Relaxed structures: Pm-3m TiRu(100) on Pm-3m Ti3InN(100)

2 cells of TiRu(100) on 1 of Ti3InN(100), with [01-1] along [010]; the film is strained by −3.6% and −3.6% in the plane and +1.5% along its normal. The learned potential PET-MAD placed the film on the substrate, for up to three pairs of terminations. DFT then relaxed up to 6 Å on each side of the interface, with the rest of the substrate held and the rest of the film rigid, and the same atoms of each slab alone.

The strained slab of Pm-3m TiRu(100) alone (8 Ru and 8 Ti atoms), relaxed in r2SCAN+rVV10:
16
Lattice="4.1785 0 0 0 4.1785 0 0 0 24" pbc="T T F"
Ru 0.004 0.004 6.624
Ru 2.093 2.094 6.624
Ti 2.094 0.005 7.925
Ti 0.004 2.094 7.925
Ru 0.004 0.005 9.606
Ru 2.093 2.094 9.606
Ti 2.093 0.005 11.094
Ti 0.004 2.095 11.094
Ru 0.004 0.005 12.686
Ru 2.093 2.094 12.686
Ti 2.093 0.007 14.235
Ti 0.004 2.097 14.235
Ru 0.003 0.003 15.818
Ru 2.092 2.092 15.818
Ti 2.092 0.007 17.323
Ti 0.003 2.097 17.323

The interface (3 In, 3 N, 8 Ru and 17 Ti atoms), relaxed in r2SCAN+rVV10:
31
Lattice="4.1785 0 0 0 4.1785 0 0 0 38.4" pbc="T T F"
In 4.177 4.176 7.598
Ti 2.088 2.089 7.786
Ti 2.091 0.002 9.719
Ti 4.174 2.088 9.715
N 2.086 2.091 9.838
In 0.001 0.003 11.865
Ti 2.092 2.092 11.875
Ti 2.092 0.002 13.941
Ti 0.003 2.092 13.942
N 2.092 2.091 13.953
Ti 2.091 2.091 16.016
In 0.002 0.002 16.055
N 2.091 2.091 18.019
Ti 2.091 0.002 18.235
Ti 0.002 2.091 18.235
Ti 2.091 2.091 20.112
Ti 0.002 0.002 20.188
Ru 2.091 0.002 21.696
Ru 0.002 2.091 21.696
Ti 0.002 0.002 23.259
Ti 2.091 2.091 23.254
Ru 2.091 0.002 24.801
Ru 0.002 2.091 24.801
Ti 0.002 0.002 26.397
Ti 2.092 2.091 26.397
Ru 2.091 0 27.893
Ru 0.002 2.089 27.893
Ti 2.091 2.088 29.536
Ti 0.002 4.177 29.536
Ru 0.002 2.088 30.841
Ru 2.091 4.177 30.841

The strained slab of Pm-3m TiRu(100) alone (8 Ru and 8 Ti atoms), relaxed in r2SCAN+rVV10:
16
Lattice="4.1785 0 0 0 4.1785 0 0 0 24" pbc="T T F"
Ti 0.004 0.002 6.664
Ti 2.093 2.091 6.664
Ru 2.093 0.003 8.121
Ru 0.004 2.093 8.121
Ti 0.003 0.002 9.743
Ti 2.092 2.092 9.743
Ru 2.093 0.002 11.281
Ru 0.003 2.092 11.281
Ti 0.004 0.003 12.875
Ti 2.093 2.092 12.875
Ru 2.092 0.001 14.371
Ru 0.003 2.09 14.371
Ti 2.092 2.088 16.014
Ti 0.003 4.178 16.014
Ru 0.003 2.089 17.319
Ru 2.092 4.178 17.319

The interface (3 In, 3 N, 8 Ru and 17 Ti atoms), relaxed in r2SCAN+rVV10:
31
Lattice="4.1785 0 0 0 4.1785 0 0 0 36" pbc="T T F"
N 2.089 2.086 6.519
Ti 4.175 2.089 6.772
Ti 2.086 4.175 6.773
Ti 2.086 2.091 8.747
In 4.176 0.002 8.761
Ti 2.089 0.003 10.828
Ti 4.171 2.086 10.827
N 2.084 2.092 10.853
Ti 2.085 2.087 12.918
In 4.175 4.177 12.898
N 2.084 2.087 15.027
Ti 4.174 2.086 14.954
Ti 2.085 4.176 14.954
In 4.174 4.175 16.944
Ti 2.084 2.086 17.119
Ru 4.173 2.086 18.739
Ru 2.084 4.175 18.739
Ti 4.173 4.175 20.219
Ti 2.084 2.085 20.267
Ru 4.173 2.085 21.824
Ru 2.084 4.174 21.824
Ti 2.084 2.085 23.404
Ti 4.173 4.174 23.369
Ru 4.173 2.085 24.946
Ru 2.084 4.174 24.946
Ti 2.084 2.087 26.494
Ti 4.173 4.176 26.494
Ru 4.172 2.082 28.078
Ru 2.083 4.172 28.078
Ti 2.082 2.087 29.583
Ti 4.172 4.177 29.583
